Relaxed structures from a DFT study of Cu on Ga's site next to O on As's site in GaAs (F-43m)

They can include metastable forms and reference structures, such as a clean host or a free molecule. Learned potentials proposed many of the starting structures, and made any amorphous part.

A periodic cell (As127CuGa127O, net moment 1 μB), relaxed in HSE06:
256
Lattice="-11.367 11.367 11.367 11.367 -11.367 11.367 11.367 11.367 -11.367" pbc="T T T"
As 12.713 9.964 -9.963
Ga 11.353 8.525 -8.524
Ga 8.533 11.39 -8.513
As 7.112 7.108 -7.108
As 12.785 7.102 -7.101
As 9.937 9.943 -7.093
As 7.095 12.792 -7.088
Ga 5.693 5.693 -5.692
Ga 11.367 5.679 -5.679
Ga 8.527 8.525 -5.676
Ga 5.679 11.369 -5.674
Ga 11.364 11.366 -5.683
As 7.124 4.276 -4.276
As 12.794 4.259 -4.259
As 4.278 7.128 -4.278
As 9.951 7.104 -4.257
As 7.107 9.95 -4.258
As 4.259 12.79 -4.256
Ga 5.705 2.865 -2.865
Ga 11.371 2.838 -2.838
Ga 17.078 2.825 -2.825
Ga 8.533 5.686 -2.837
Ga 14.219 5.679 -2.84
Ga 5.689 8.535 -2.837
Ga 11.373 8.523 -2.839
Ga 2.838 11.37 -2.838
Ga 8.528 11.371 -2.84
Ga 5.684 14.212 -2.839
Ga 2.835 17.048 -2.837
As 4.25 4.257 -1.463
As 7.092 1.424 -1.424
As 12.796 1.418 -1.418
As 18.511 1.404 -1.404
As 9.95 4.26 -1.417
As 15.645 4.257 -1.418
As 1.424 7.101 -1.426
As 7.094 7.093 -1.42
As 12.795 7.1 -1.419
As 9.943 9.94 -1.42
As 4.262 9.951 -1.417
As 1.417 12.791 -1.418
As 7.105 12.791 -1.418
As 4.262 15.63 -1.418
Ga 2.713 2.723 -0.29
Ga 5.664 0.001 0
Ga 11.37 -0.002 0.002
Ga 17.069 -0.007 0.007
Ga 8.522 2.836 -0.006
Ga 14.217 2.846 0.007
Ga 0.005 5.676 0.003
Ga 5.664 5.667 -0.002
Ga 11.371 5.682 0.004
Ga 2.837 8.526 -0.005
Ga 8.52 8.518 0.003
Ga -0.003 11.368 0.003
Ga 5.686 11.369 0.005
Ga 11.364 11.364 -0.001
Ga 2.848 14.207 0.008
Ga -0.003 17.05 0.001
Ga 2.783 19.929 -0.002
Cu 22.41 -0.203 0.203
As 4.151 1.416 1.311
As 1.414 4.167 1.321
As 7.093 -1.417 1.417
As 12.792 -1.424 1.424
As 18.495 -1.422 1.422
As 9.945 1.417 1.418
As 15.64 1.422 1.42
As 7.09 4.252 1.409
As 12.796 4.273 1.433
As -1.417 7.102 1.419
As 4.254 7.097 1.412
As 9.945 7.1 1.423
As 1.422 9.947 1.423
As 7.105 9.945 1.425
As -1.424 12.787 1.427
As 4.279 12.792 1.437
As 1.423 15.628 1.422
As -1.373 1.415 1.483
Ga 5.669 -2.837 2.837
Ga 11.366 -2.845 2.845
Ga 17.065 -2.834 2.834
Ga 2.783 0.003 2.805
Ga 8.516 0 2.838
Ga 14.215 0.004 2.839
Ga 5.61 2.833 2.772
Ga 11.369 2.838 2.834
Ga 17.059 2.846 2.844
Ga 2.834 5.621 2.775
Ga -2.841 5.689 2.846
Ga 8.516 5.675 2.835
Ga 0.001 8.521 2.842
Ga 5.68 8.518 2.838
Ga 11.368 8.525 2.846
Ga -2.847 11.365 2.849
Ga 2.849 11.367 2.845
Ga 8.53 11.369 2.847
Ga 0.006 14.206 2.844
Ga -2.84 17.043 2.843
Ga 2.842 17.056 2.84
Ga -0.015 2.863 2.861
Ga 14.211 5.707 2.864
Ga 5.71 14.209 2.867
As 4.238 -1.409 4.239
As 7.059 1.423 4.217
As 4.247 4.25 4.246
As 9.942 4.253 4.248
As 1.426 7.069 4.226
As 7.1 -4.261 4.261
As 12.79 -4.27 4.27
As 9.941 -1.422 4.262
As 15.636 -1.417 4.257
As 1.412 1.429 4.266
As 12.79 1.421 4.259
As -1.419 4.289 4.281
As 15.632 4.271 4.267
As -4.266 7.111 4.267
As 7.102 7.1 4.256
As 12.793 7.141 4.298
As -1.422 9.944 4.267
As 4.272 9.944 4.265
As 9.951 9.948 4.266
As -4.273 12.787 4.274
As 1.428 12.786 4.267
As 7.149 12.793 4.304
As -1.416 15.625 4.263
As 4.271 15.632 4.267
Ga 5.7 -5.691 5.691
Ga 11.369 -5.696 5.697
Ga 2.842 -2.839 5.678
Ga 8.525 -2.849 5.686
Ga 14.211 -2.831 5.674
Ga 5.669 -0.001 5.668
Ga 11.364 0.002 5.679
Ga 2.835 2.838 5.686
Ga 8.499 2.837 5.654
Ga 14.211 2.842 5.682
Ga -2.843 2.851 5.686
Ga -5.69 5.699 5.691
Ga -0.001 5.7 5.694
Ga 5.677 5.676 5.668
Ga 11.366 5.673 5.668
Ga -2.851 8.533 5.692
Ga 2.844 8.504 5.66
Ga 8.526 8.521 5.679
Ga 0.004 11.363 5.686
Ga 5.701 11.364 5.692
Ga -2.834 14.204 5.681
Ga 2.852 14.207 5.688
As 7.129 -7.119 7.12
As 12.83 -7.108 7.108
As 4.271 -4.267 7.102
As 9.955 -4.272 7.111
As 1.423 -1.421 7.106
As 7.1 -1.423 7.095
As 12.787 -1.417 7.102
As -1.421 1.427 7.106
As 4.262 1.418 7.104
As 9.931 1.423 7.086
As -4.268 4.275 7.109
As 1.42 4.268 7.107
As 7.099 4.258 7.092
As 12.787 4.261 7.099
As -1.425 7.12 7.114
As 4.265 7.101 7.097
As 9.948 7.086 7.078
As 1.429 9.934 7.094
As 7.128 9.948 7.114
As -4.277 9.958 7.115
As -1.417 12.784 7.108
As 4.278 12.786 7.111
Ga 8.6 -5.753 8.537
Ga 14.231 -5.653 8.5
Ga 5.71 -2.866 8.525
Ga 11.373 -2.84 8.526
Ga 2.848 -0.007 8.527
Ga 8.523 0 8.517
Ga 5.684 2.84 8.523
Ga 11.36 2.84 8.516
Ga -0.007 2.851 8.527
Ga -2.868 5.714 8.53
Ga 2.844 5.686 8.525
Ga 8.524 5.681 8.516
Ga 0.002 8.533 8.529
Ga 5.693 8.523 8.521
Ga 11.352 8.506 8.504
Ga -5.757 8.596 8.534
Ga -2.845 11.373 8.532
Ga 2.85 11.361 8.522
Ga 11.662 -8.644 8.645
Ga 8.58 11.336 8.563
O 13.114 -9.616 9.616
As 7.149 -4.303 9.941
As 4.278 -1.436 9.943
As 9.945 -1.42 9.943
As 1.417 1.418 9.944
As 7.106 1.418 9.944
As -1.435 4.281 9.944
As 4.259 4.257 9.944
As 9.946 4.261 9.941
As 1.423 7.108 9.947
As 7.096 7.088 9.942
As 12.779 7.101 9.939
As -4.308 7.15 9.944
As -1.422 9.949 9.95
As 4.274 9.947 9.945
As 10.062 -7.208 9.957
As 9.995 9.884 9.952
As -7.216 10.056 9.951
Ga 8.533 8.513 11.344
Ga 8.58 -8.562 11.398
Ga 5.701 -5.691 11.37
Ga 2.849 -2.845 11.367
Ga 8.53 -2.847 11.365
Ga 5.686 -0.004 11.365
Ga 2.838 2.838 11.365
Ga 8.528 2.84 11.363
Ga -2.844 2.85 11.367
Ga -5.698 5.7 11.368
Ga -0.003 5.689 11.366
Ga 5.679 5.675 11.365
Ga -2.851 8.53 11.368
Ga 2.848 8.529 11.364
As 7.128 -7.114 12.786
As 4.272 -4.264 12.79
As 1.422 -1.423 12.787
As 7.105 -1.424 12.789
As -1.422 1.425 12.787
As 4.262 1.418 12.784
As -4.267 4.273 12.79
As 1.42 4.266 12.784
As 7.107 4.258 12.784
As -7.129 7.128 12.777
As -1.426 7.105 12.79
As 4.27 7.11 12.784
As 9.938 7.093 12.791
Ga 5.68 -2.837 14.216
Ga 2.838 0.005 14.208
Ga 0.006 2.841 14.208
Ga 5.689 2.838 14.2
Ga -2.842 5.682 14.216
Ga 2.844 5.693 14.198
As 4.254 -1.411 15.637
As 1.424 1.426 15.633
As -1.412 4.256 15.639
As 4.278 4.279 15.606
Ga 2.864 2.868 17.021
Ga 2.834 -2.775 17.113
Ga 0.005 -0.002 17.058
Ga 5.664 0.003 17.067
Ga -2.767 2.83 17.12
As 4.247 -4.246 18.484
As 4.25 1.463 18.477
As 1.415 -1.321 18.567
As -1.305 1.41 18.575
Ga 2.713 0.291 20.011

A periodic cell (As127CuGa127O, charge -1), relaxed in HSE06:
256
Lattice="-11.367 11.367 11.367 11.367 -11.367 11.367 11.367 11.367 -11.367" pbc="T T T"
Ga 11.646 8.659 -8.659
As 10.044 9.963 -7.214
As 7.123 7.123 -7.123
As 12.823 7.119 -7.119
As 7.101 12.785 -7.096
Ga 8.598 8.541 -5.759
Ga 5.701 5.696 -5.696
Ga 11.371 5.704 -5.704
Ga 5.684 11.375 -5.682
As 7.11 4.268 -4.269
As 12.788 4.274 -4.275
As 4.273 7.107 -4.271
As 9.956 7.116 -4.277
As 7.145 9.944 -4.306
As 4.259 12.792 -4.254
Ga 8.531 5.692 -2.853
Ga 5.711 8.529 -2.869
Ga 8.528 11.368 -2.852
Ga 5.681 2.848 -2.848
Ga 11.365 2.848 -2.848
Ga 17.064 2.829 -2.829
Ga 2.849 5.679 -2.847
Ga 14.209 5.676 -2.832
Ga 11.373 8.53 -2.845
Ga 2.841 11.368 -2.839
Ga 5.675 14.22 -2.836
Ga 2.826 17.126 -2.769
As 1.401 1.397 -1.397
As 7.094 1.419 -1.42
As 12.79 1.426 -1.426
As 18.488 1.419 -1.419
As 4.271 4.265 -1.418
As 9.941 4.264 -1.424
As 15.633 4.258 -1.418
As 1.423 7.098 -1.422
As 7.113 7.108 -1.426
As 12.785 7.105 -1.418
As 4.276 9.941 -1.436
As 9.947 9.948 -1.423
As 1.418 12.79 -1.42
As 7.102 12.79 -1.425
As 4.25 15.643 -1.411
As 1.403 18.581 -1.323
Ga 2.81 2.82 -0.051
Ga 5.663 0.001 -0.001
Ga 11.368 0.004 -0.004
Ga 17.067 0.002 -0.003
Ga 8.515 2.839 -0.002
Ga 14.213 2.84 0.005
Ga 5.685 5.682 -0.009
Ga 11.363 5.682 0.002
Ga 2.846 8.52 -0.01
Ga 8.528 8.525 -0.001
Ga 5.684 11.364 -0.004
Ga 2.837 14.212 0.006
Ga -0.001 17.07 -0.001
As 7.094 -1.423 1.423
As 12.793 -1.416 1.416
As 18.492 -1.413 1.413
As 4.153 1.323 1.403
As -1.397 1.397 1.401
As 9.944 1.42 1.418
As 15.635 1.422 1.423
As 1.413 4.241 1.413
As 7.061 4.222 1.422
As 12.787 4.263 1.423
As -1.423 7.098 1.423
As 4.26 7.098 1.417
As 9.931 7.091 1.425
As 1.416 9.941 1.416
As 7.104 9.944 1.42
As -1.42 12.79 1.418
As 4.262 12.785 1.419
As 1.423 15.639 1.423
As -1.323 18.581 1.403
O 1.752 -1.752 1.752
Ga 2.708 -0.279 2.708
Ga 11.371 -2.837 2.836
Ga 17.065 -2.822 2.822
Ga 8.522 -0.007 2.837
Ga 14.213 0.009 2.846
Ga 19.914 0.051 2.81
Ga -0.052 2.82 2.81
Ga 5.608 2.769 2.826
Ga 11.366 2.838 2.841
Ga 17.055 2.847 2.849
Ga -2.847 5.679 2.849
Ga 2.822 5.669 2.822
Ga 8.497 5.656 2.838
Ga 14.205 5.688 2.848
Ga -0.01 8.52 2.846
Ga 5.678 8.519 2.838
Ga 11.357 8.52 2.847
Ga -2.839 11.368 2.841
Ga 2.836 11.362 2.836
Ga 8.526 11.362 2.846
Ga 0.006 14.212 2.837
Ga 5.691 14.199 2.843
Ga -2.769 17.126 2.826
Ga 5.704 -2.864 2.863
Ga 2.863 17.03 2.863
As 4.248 -1.456 4.248
As 1.403 1.323 4.153
As 4.244 4.244 4.244
As 7.123 -4.277 4.276
As 12.79 -4.257 4.257
As 9.948 -1.419 4.262
As 15.635 -1.417 4.26
As 7.09 1.411 4.251
As 12.792 1.435 4.276
As -1.418 4.265 4.271
As 9.941 4.254 4.259
As 15.626 4.27 4.273
As -4.271 7.107 4.273
As 1.417 7.098 4.26
As 7.096 7.094 4.259
As 12.784 7.106 4.268
As -1.436 9.942 4.276
As 4.257 9.943 4.257
As 9.944 9.944 4.269
As -4.254 12.792 4.259
As 1.419 12.785 4.262
As 7.108 12.784 4.266
As -1.411 15.643 4.251
As 4.276 15.611 4.276
Ga 2.826 2.769 5.608
Ga 5.696 -5.696 5.696
Ga 11.374 -5.68 5.68
Ga 2.863 -2.864 5.704
Ga 8.535 -2.843 5.691
Ga 14.215 -2.838 5.679
Ga -0.001 0.001 5.663
Ga 5.663 -0.004 5.663
Ga 11.369 0.004 5.684
Ga -2.848 2.848 5.681
Ga 8.514 2.836 5.675
Ga 14.205 2.869 5.711
Ga -5.696 5.696 5.701
Ga -0.009 5.682 5.685
Ga 5.671 5.666 5.671
Ga 11.358 5.681 5.684
Ga -2.87 8.529 5.711
Ga 2.838 8.519 5.679
Ga 8.52 8.517 5.688
Ga -5.682 11.375 5.684
Ga -0.004 11.364 5.684
Ga 5.68 11.36 5.68
Ga -2.836 14.22 5.675
Ga 2.843 14.199 5.691
As 7.113 -7.113 7.113
As 12.788 -7.097 7.097
As 4.276 -4.277 7.123
As 9.949 -4.266 7.108
As 1.423 -1.423 7.095
As 7.092 -1.421 7.092
As 12.79 -1.421 7.104
As -1.42 1.419 7.094
As 4.251 1.411 7.09
As 9.943 1.425 7.102
As 1.422 4.222 7.061
As -4.269 4.268 7.11
As 7.098 4.256 7.098
As 12.789 4.305 7.145
As -7.123 7.123 7.123
As -1.426 7.108 7.113
As 4.259 7.094 7.096
As 9.949 7.096 7.102
As -4.306 9.944 7.145
As 1.42 9.944 7.104
As 7.097 9.945 7.097
As -7.096 12.785 7.102
As -1.426 12.79 7.102
As 4.266 12.784 7.109
Ga 11.408 -8.546 8.545
Ga 8.538 -5.697 8.538
Ga 5.691 -2.843 8.535
Ga 11.371 -2.846 8.526
Ga 2.837 -0.007 8.522
Ga 8.519 0.001 8.519
Ga -0.002 2.839 8.515
Ga 5.675 2.836 8.514
Ga 11.365 2.852 8.528
Ga -2.854 5.692 8.531
Ga 2.838 5.656 8.498
Ga 8.519 5.686 8.519
Ga -0.001 8.525 8.528
Ga 5.688 8.517 8.52
Ga 11.315 8.557 8.547
Ga 8.545 11.325 8.545
Ga -2.852 11.368 8.528
Ga 2.846 11.362 8.526
Ga -5.76 8.54 8.598
As 9.948 -7.122 9.948
As 7.108 -4.266 9.949
As 4.262 -1.419 9.949
As 9.941 -1.423 9.941
As 1.418 1.42 9.944
As 7.102 1.425 9.943
As -1.424 4.264 9.942
As 4.259 4.254 9.941
As 9.947 4.272 9.947
As 1.425 7.091 9.931
As 7.102 7.096 9.949
As -1.423 9.948 9.947
As 4.269 9.944 9.945
As -4.277 7.116 9.956
As -7.214 9.963 10.044
As 9.97 9.966 9.97
Cu 11.138 -11.138 11.138
Ga 8.547 8.557 11.316
Ga 8.545 -8.546 11.408
Ga 5.68 -5.68 11.374
Ga 11.364 -5.701 11.364
Ga 2.836 -2.837 11.371
Ga 8.526 -2.846 11.371
Ga -0.004 0.004 11.368
Ga 5.684 0.004 11.369
Ga 11.363 -0.002 11.363
Ga -2.848 2.848 11.366
Ga 2.841 2.838 11.366
Ga 8.528 2.852 11.365
Ga -5.704 5.704 11.371
Ga 0.002 5.682 11.363
Ga 5.684 5.681 11.358
Ga -2.845 8.53 11.373
Ga 2.846 8.52 11.357
Ga -8.659 8.659 11.646
As 7.097 -7.097 12.788
As 4.257 -4.257 12.79
As 1.416 -1.416 12.793
As 7.104 -1.421 12.79
As -1.426 1.426 12.79
As 4.276 1.435 12.792
As -4.275 4.274 12.788
As 1.423 4.263 12.787
As 7.145 4.305 12.789
As -7.119 7.119 12.823
As -1.419 7.105 12.786
As 4.268 7.106 12.784
Ga 5.678 -2.838 14.215
Ga 2.846 0.009 14.213
Ga 0.004 2.84 14.213
Ga 5.711 2.869 14.205
Ga -2.832 5.676 14.209
Ga 2.848 5.688 14.205
As 4.26 -1.417 15.635
As 1.423 1.422 15.636
As -1.418 4.258 15.633
As 4.273 4.27 15.626
Ga 2.822 -2.822 17.065
Ga -0.003 0.002 17.067
Ga -2.829 2.829 17.064
Ga 2.849 2.847 17.055
As 1.413 -1.413 18.493
As -1.419 1.419 18.488
Ga 2.81 0.051 19.914

A periodic cell (As127CuGa127O, net moment 1 μB), relaxed in DD-r2SCAN (8.6% exact exchange):
256
Lattice="-11.3152 11.3152 11.3152 11.3152 -11.3152 11.3152 11.3152 11.3152 -11.3152" pbc="T T T"
As 12.655 9.927 -9.927
Ga 11.306 8.492 -8.492
Ga 8.497 11.338 -8.48
As 7.078 7.076 -7.076
As 12.725 7.071 -7.071
As 9.893 9.898 -7.063
As 7.064 12.733 -7.059
Ga 5.665 5.667 -5.666
Ga 11.314 5.655 -5.655
Ga 8.487 8.487 -5.653
Ga 5.653 11.317 -5.651
Ga 11.311 11.315 -5.659
As 7.088 4.256 -4.255
As 4.256 7.094 -4.258
As 12.734 4.24 -4.24
As 9.904 7.072 -4.239
As 7.074 9.904 -4.239
As 4.239 12.732 -4.238
Ga 5.675 2.851 -2.851
Ga 11.318 2.825 -2.825
Ga 16.997 2.813 -2.813
Ga 8.492 5.66 -2.825
Ga 14.152 5.654 -2.828
Ga 5.662 8.495 -2.825
Ga 11.319 8.485 -2.827
Ga 2.824 11.318 -2.825
Ga 8.488 11.319 -2.828
Ga 5.656 14.147 -2.827
As 4.226 4.234 -1.453
As 7.059 1.417 -1.417
As 12.735 1.412 -1.412
As 18.423 1.398 -1.398
As 9.902 4.241 -1.411
As 15.572 4.238 -1.412
As 7.059 7.06 -1.414
As 12.735 7.068 -1.412
As 4.242 9.905 -1.411
As 9.896 9.895 -1.414
As 1.409 12.732 -1.412
As 7.072 12.732 -1.412
As 4.241 15.56 -1.412
Ga 2.696 2.706 -0.282
Ga 5.638 0 0
Ga 11.316 -0.002 0.002
Ga 16.989 -0.006 0.006
Ga 8.482 2.823 -0.006
Ga 14.15 2.833 0.007
Ga 5.636 5.64 -0.003
Ga 0.003 5.651 0.003
Ga 11.318 5.656 0.004
Ga 2.823 8.488 -0.005
Ga 8.479 8.479 0.002
Ga -0.005 11.317 0.003
Ga 5.659 11.317 0.004
Ga 11.311 11.312 -0.001
Ga 2.834 14.143 0.007
Ga 2.77 19.838 0.002
Cu 22.324 -0.197 0.197
As 4.132 1.408 1.308
As 1.405 4.149 1.317
As 7.06 -1.411 1.411
As 12.732 -1.418 1.418
As 18.409 -1.415 1.415
As 9.898 1.411 1.412
As 15.567 1.416 1.414
As 7.056 4.233 1.403
As 12.736 4.254 1.426
As -1.412 7.069 1.413
As 4.233 7.064 1.405
As 9.898 7.068 1.417
As 1.414 9.902 1.417
As 7.071 9.9 1.418
As 12.729 9.899 1.413
As -1.419 12.729 1.421
As 4.257 12.733 1.43
As 1.415 15.558 1.415
As -1.365 1.406 1.462
Ga 5.643 -2.824 2.825
Ga 11.313 -2.833 2.833
Ga 16.985 -2.821 2.821
Ga 2.77 -0.002 2.792
Ga 8.476 0 2.825
Ga 14.149 0.003 2.826
Ga -0.019 2.847 2.844
Ga 5.583 2.82 2.759
Ga 11.316 2.825 2.821
Ga 16.98 2.833 2.831
Ga 2.82 5.596 2.763
Ga 8.476 5.649 2.822
Ga -2.83 5.663 2.834
Ga 0 8.482 2.829
Ga 5.652 8.479 2.824
Ga 11.315 8.487 2.833
Ga -2.836 11.313 2.836
Ga 2.834 11.315 2.831
Ga 8.489 11.317 2.834
Ga 0.004 14.142 2.831
Ga -2.828 16.968 2.828
Ga 2.828 16.979 2.827
Ga 14.145 5.681 2.85
Ga 5.682 14.144 2.853
As 7.067 -4.242 4.242
As 4.219 -1.404 4.221
As 9.895 -1.416 4.243
As 15.564 -1.41 4.238
As 1.405 1.421 4.244
As 7.026 1.417 4.199
As 12.73 1.414 4.24
As 4.227 4.231 4.227
As 9.895 4.235 4.229
As 15.559 4.251 4.247
As 1.418 7.037 4.207
As -4.248 7.079 4.248
As 7.067 7.068 4.236
As -1.417 9.899 4.247
As 4.25 9.899 4.244
As 9.903 9.903 4.246
As 1.419 12.728 4.247
As -1.412 15.554 4.243
As 4.25 15.561 4.247
As 12.73 -4.252 4.252
As -1.414 4.268 4.26
As 12.733 7.109 4.279
As -4.256 12.729 4.255
As 7.114 12.734 4.283
Ga 14.144 -2.818 5.649
Ga 5.643 -0.001 5.642
Ga 8.459 2.824 5.628
Ga 11.313 5.648 5.643
Ga 5.649 5.65 5.643
Ga 2.829 8.465 5.635
Ga 5.672 -5.665 5.665
Ga 11.317 -5.672 5.672
Ga 2.828 -2.827 5.652
Ga 8.486 -2.836 5.66
Ga 11.311 0.002 5.653
Ga -2.832 2.838 5.659
Ga 2.82 2.824 5.659
Ga 14.144 2.829 5.656
Ga -5.666 5.673 5.665
Ga -0.003 5.673 5.667
Ga -2.84 8.494 5.666
Ga 8.485 8.482 5.653
Ga 0.002 11.312 5.659
Ga 5.673 11.312 5.665
Ga -2.823 14.14 5.655
Ga 2.837 14.143 5.662
As 9.901 7.055 7.047
As 7.094 -7.086 7.087
As 12.768 -7.079 7.079
As 9.908 -4.253 7.079
As 4.25 -4.247 7.07
As 1.415 -1.415 7.073
As 7.067 -1.416 7.063
As 12.728 -1.41 7.069
As -1.416 1.42 7.073
As 4.241 1.412 7.071
As 9.885 1.417 7.054
As 1.412 4.249 7.074
As 7.065 4.239 7.06
As 12.727 4.242 7.067
As -4.251 4.255 7.076
As -1.42 7.087 7.081
As 4.244 7.068 7.064
As -4.259 9.913 7.083
As 1.421 9.889 7.061
As 7.093 9.902 7.081
As -1.413 12.726 7.075
As 4.256 12.727 7.078
Ga 8.558 -5.725 8.498
Ga 14.164 -5.63 8.462
Ga 5.682 -2.853 8.486
Ga 11.32 -2.827 8.487
Ga 2.834 -0.007 8.487
Ga 8.483 0 8.478
Ga -0.008 2.838 8.487
Ga 5.656 2.827 8.484
Ga 11.307 2.828 8.477
Ga -2.856 5.687 8.491
Ga 2.829 5.659 8.486
Ga 8.484 5.656 8.477
Ga 14.135 5.656 8.491
Ga 0 8.494 8.49
Ga 5.665 8.484 8.482
Ga 11.296 8.471 8.468
Ga -5.732 8.556 8.495
Ga -2.834 11.321 8.493
Ga 2.835 11.309 8.483
Ga 8.536 11.286 8.521
Ga 11.601 -8.609 8.609
O 13.044 -9.581 9.581
As 10.012 -7.173 9.912
As 7.114 -4.283 9.896
As 12.731 -4.246 9.896
As 4.257 -1.429 9.897
As 9.898 -1.413 9.898
As 1.409 1.412 9.898
As 7.072 1.412 9.898
As 4.239 4.238 9.899
As 9.899 4.242 9.896
As -1.43 4.261 9.898
As -4.289 7.117 9.899
As 1.415 7.076 9.901
As 7.064 7.059 9.897
As 12.72 7.071 9.894
As -1.417 9.904 9.904
As 4.252 9.901 9.9
As 9.951 9.853 9.91
As -7.183 10.007 9.907
Ga 8.536 -8.521 11.345
Ga 5.673 -5.665 11.318
Ga 2.834 -2.831 11.315
Ga 8.489 -2.834 11.314
Ga 5.659 -0.004 11.313
Ga -2.832 2.837 11.315
Ga 2.824 2.826 11.313
Ga 8.488 2.828 11.312
Ga -5.672 5.673 11.316
Ga -0.004 5.662 11.314
Ga 5.653 5.651 11.313
Ga 11.311 5.659 11.316
Ga -2.839 8.491 11.316
Ga 2.833 8.489 11.312
Ga 8.497 8.48 11.292
As 7.093 -7.08 12.728
As 4.25 -4.244 12.732
As 7.071 -1.418 12.731
As -1.417 1.418 12.729
As 4.242 1.411 12.725
As 1.413 4.246 12.726
As 7.074 4.24 12.726
As -4.248 4.253 12.732
As -7.096 7.094 12.719
As -1.42 7.073 12.731
As 4.248 7.078 12.726
As 9.893 7.064 12.732
Ga 2.823 0.005 14.143
Ga 0.004 2.828 14.143
Ga 5.662 2.826 14.135
Ga 2.829 5.667 14.134
Ga 5.652 -2.824 14.151
Ga -2.83 5.655 14.151
As 4.256 4.258 15.537
As 4.233 -1.405 15.566
As 1.416 1.419 15.561
As -1.407 4.237 15.568
Ga 2.849 2.853 16.946
Ga 2.82 -2.763 17.035
Ga 0.003 -0.003 16.98
Ga 5.636 0.003 16.991
Ga -2.757 2.818 17.041
As 4.227 -4.227 18.4
As 4.226 1.454 18.396
As 1.405 -1.317 18.482
As -1.303 1.403 18.489
Ga 2.696 0.282 19.925
